Relaxed structures from a DFT study of gaseous HfHF3; name: trifluorohydridohafnium

They can include metastable forms and fragments. An ion may have rearranged or come apart. Learned potentials proposed many of the starting structures.

The cation of HfHF3 (3 F, 1 H and 1 Hf atoms, charge +1, doublet), relaxed in ωB97X-D3(BJ):
5
pbc="F F F"
Hf -0.019 0.161 0.04
H 0.432 -2.173 -0.665
F -1.854 0.249 0.286
F 0.548 1.322 -1.288
F 0.893 0.441 1.628

The anion of HfHF3 (3 F, 1 H and 1 Hf atoms, charge -1, doublet), relaxed in ωB97X-D3(BJ):
5
pbc="F F F"
Hf -0.084 0.103 0.162
H 0.093 -1.801 -0.036
F -1.982 0.002 -0.399
F 0.459 1.546 -1.059
F 1.515 0.15 1.332
